Relaxed surfaces of LaPt5 (P6/mmm)

Miller indices refer to the conventional cell with roughly a = 5.4 Å, c = 4.4 Å. A slab's termination, or an adsorbate's site, needn't be the most stable one. Unless it was free, the lattice is the bulk crystal's, which may come from another functional.

A (10-11) slab (3 La and 15 Pt atoms), relaxed in RPBE with the first 11 atoms held:
18
Lattice="5.4847 0 0 2.7423 6.5209 0 0 0 24.3183" pbc="T T F"
Pt 1.327 0.1 6.69
Pt 4.157 0.1 6.69
La 2.742 3.602 6.968
Pt 5.485 2.246 7.594
Pt 5.485 4.917 8.146
Pt 2.742 1.109 8.782
La 0 0 9.824
Pt 1.371 3.26 9.824
Pt 4.113 3.26 9.824
Pt 5.485 5.368 10.909
Pt 2.742 1.531 11.452
Pt 2.742 4.176 11.945
Pt 4.111 6.283 13.046
Pt 6.858 6.283 13.046
La 5.485 3.204 13.134
Pt 2.742 1.698 14.392
Pt 2.742 4.352 14.552
Pt 5.485 1.079 14.907

A (10-11) slab with CO added as an adsorbate (1 C, 3 La, 1 O and 15 Pt atoms), relaxed in RPBE with the first 11 atoms held:
20
Lattice="5.4847 0 0 2.7423 6.5209 0 0 0 24.3183" pbc="T T F"
Pt 1.327 0.1 6.69
Pt 4.157 0.1 6.69
La 2.742 3.602 6.968
Pt 5.485 2.246 7.594
Pt 5.485 4.917 8.146
Pt 2.742 1.109 8.782
La 0 0 9.824
Pt 1.371 3.26 9.824
Pt 4.113 3.26 9.824
Pt 5.485 5.368 10.909
Pt 2.742 1.531 11.452
Pt 2.745 4.196 11.946
Pt 6.853 6.305 13.043
La 5.488 3.092 13.103
Pt 4.126 6.302 13.05
Pt 2.743 1.758 14.474
Pt 2.744 4.461 14.634
Pt 5.482 0.846 15.012
C 2.755 3.032 16.041
O 2.765 2.966 17.223

A (10-11) slab with CO added as an adsorbate (1 C, 3 La, 1 O and 15 Pt atoms), relaxed in RPBE with the first 11 atoms held:
20
Lattice="5.4847 0 0 2.7423 6.5209 0 0 0 24.3183" pbc="T T F"
Pt 1.327 0.1 6.69
Pt 4.157 0.1 6.69
La 2.742 3.602 6.968
Pt 5.485 2.246 7.594
Pt 5.485 4.917 8.146
Pt 2.742 1.109 8.782
La 0 0 9.824
Pt 1.371 3.26 9.824
Pt 4.113 3.26 9.824
Pt 5.485 5.368 10.909
Pt 2.742 1.531 11.452
Pt 2.739 4.186 12.006
La 5.482 3.173 13.05
Pt 4.114 6.272 13.059
Pt 6.854 6.273 13.06
Pt 2.739 1.701 14.335
Pt 2.745 4.39 14.677
Pt 5.485 1.121 14.886
C 2.755 4.264 16.534
O 2.761 4.186 17.69

A (10-11) slab with CO added as an adsorbate (1 C, 3 La, 1 O and 15 Pt atoms), relaxed in RPBE with the first 11 atoms held:
20
Lattice="5.4847 0 0 2.7423 6.5209 0 0 0 24.3183" pbc="T T F"
Pt 1.327 0.1 6.69
Pt 4.157 0.1 6.69
La 2.742 3.602 6.968
Pt 5.485 2.246 7.594
Pt 5.485 4.917 8.146
Pt 2.742 1.109 8.782
La 0 0 9.824
Pt 1.371 3.26 9.824
Pt 4.113 3.26 9.824
Pt 5.485 5.368 10.909
Pt 2.742 1.531 11.452
Pt 2.845 4.201 11.978
Pt 6.925 6.306 13.021
Pt 4.172 6.374 13.123
La 5.627 3.133 13.178
Pt 3.007 1.974 14.125
Pt 2.812 4.538 14.622
Pt 5.212 0.715 15.255
C 5.878 1.269 16.901
O 0.809 1.589 17.936
